Relaxed crystal structures

KNa2Ag3P2 (R-3m), relaxed in r2SCAN:
{"group": "R-3m", "cell": {"a": 5.67, "c": 19.936}, "sites": [["K", "3a", 0, 0, 0], ["Na", "6c", 0, 0, 0.4058], ["Ag", "9d", 0.5, 0, 0.5], ["P", "6c", 0, 0, 0.2587]]}

Na2CuP (Cmcm), relaxed in r2SCAN:
{"group": "Cmcm", "cell": {"a": 8.636, "b": 6.928, "c": 5.186}, "sites": [["Na", "8g", 0.1728, 0.6431, 0.25], ["Cu", "4a", 0, 0, 0], ["P", "4c", 0, 0.2603, 0.25]]}

NaLi5Sb2 (P4/mmm), relaxed in r2SCAN:
{"group": "P4/mmm", "cell": {"a": 4.726, "c": 6.684}, "sites": [["Li", "1a", 0, 0, 0], ["Sb", "1c", 0.5, 0.5, 0], ["Na", "1d", 0.5, 0.5, 0.5], ["Sb", "1b", 0, 0, 0.5], ["Li", "4i", 0, 0.5, 0.2455]]}

NaLi5As2 (P4/mmm), relaxed in r2SCAN:
{"group": "P4/mmm", "cell": {"a": 4.427, "c": 6.258}, "sites": [["Li", "1a", 0, 0, 0], ["As", "1c", 0.5, 0.5, 0], ["Na", "1d", 0.5, 0.5, 0.5], ["As", "1b", 0, 0, 0.5], ["Li", "4i", 0, 0.5, 0.2451]]}

Na2Li7As3 (I4/mmm), relaxed in r2SCAN:
{"group": "I4/mmm", "cell": {"a": 4.466, "c": 18.84}, "sites": [["Li", "2a", 0, 0, 0], ["As", "2b", 0, 0, 0.5], ["As", "4e", 0, 0, 0.1643], ["Na", "4e", 0, 0, 0.3348], ["Li", "8g", 0, 0.5, 0.0805], ["Li", "4d", 0, 0.5, 0.25]]}

Na3Cu3P2 (R-3m), relaxed in PBEsol:
{"group": "R-3m", "cell": {"a": 5.153, "c": 18.831}, "sites": [["Na", "3a", 0, 0, 0], ["Na", "6c", 0, 0, 0.4085], ["Cu", "9d", 0.5, 0, 0.5], ["P", "6c", 0, 0, 0.2552]]}

Na3Li9As4 (Pm-3m), relaxed in r2SCAN:
{"group": "Pm-3m", "cell": {"a": 6.328}, "sites": [["Li", "1a", 0, 0, 0], ["Na", "3c", 0, 0.5, 0.5], ["As", "3d", 0.5, 0, 0], ["As", "1b", 0.5, 0.5, 0.5], ["Li", "8g", 0.2474, 0.2474, 0.2474]]}

Na2Li7As3 (P4/mmm), relaxed in r2SCAN:
{"group": "P4/mmm", "cell": {"a": 6.308, "c": 18.899}, "sites": [["Li", "1a", 0, 0, 0], ["Li", "1c", 0.5, 0.5, 0], ["As", "2f", 0, 0.5, 0], ["As", "2g", 0, 0, 0.1653], ["As", "2h", 0.5, 0.5, 0.1634], ["Na", "4i", 0, 0.5, 0.1649], ["Li", "2g", 0, 0, 0.3318], ["Na", "2h", 0.5, 0.5, 0.3322], ["As", "4i", 0, 0.5, 0.3322], ["As", "1b", 0, 0, 0.5], ["As", "1d", 0.5, 0.5, 0.5], ["Na", "2e", 0, 0.5, 0.5], ["Li", "8r", 0.2508, 0.2508, 0.0805], ["Li", "8r", 0.2468, 0.2468, 0.2492], ["Li", "8r", 0.2472, 0.2472, 0.4152]]}

Na2Li7As3 (I4/mmm), relaxed in PBEsol:
{"group": "I4/mmm", "cell": {"a": 6.288, "c": 37.698}, "sites": [["As", "2a", 0, 0, 0], ["Li", "4e", 0, 0, 0.0848], ["As", "4e", 0, 0, 0.1667], ["Li", "4e", 0, 0, 0.254], ["As", "4e", 0, 0, 0.3311], ["Na", "4e", 0, 0, 0.4164], ["As", "2b", 0, 0, 0.5], ["Na", "4c", 0, 0.5, 0], ["As", "8g", 0, 0.5, 0.084], ["Na", "8g", 0, 0.5, 0.1676], ["As", "4d", 0, 0.5, 0.25], ["Li", "16m", 0.2462, 0.2462, 0.0425], ["Li", "16m", 0.2475, 0.2475, 0.1254], ["Li", "16m", 0.2451, 0.2451, 0.2098]]}

NaLi5As2 (P4/nmm), relaxed in r2SCAN:
{"group": "P4/nmm", "origin": 1, "cell": {"a": 6.259, "c": 6.271}, "sites": [["As", "2a", 0, 0, 0], ["Na", "2b", 0, 0, 0.5], ["Li", "2c", 0, 0.5, 0.0328], ["As", "2c", 0, 0.5, 0.4914], ["Li", "8j", 0.2572, 0.7572, 0.2444]]}

Na3Sb (Fm-3m), relaxed in r2SCAN:
{"group": "Fm-3m", "cell": {"a": 7.462}, "sites": [["Sb", "4a", 0, 0, 0], ["Na", "4b", 0.5, 0.5, 0.5], ["Na", "8c", 0.25, 0.25, 0.25]]}
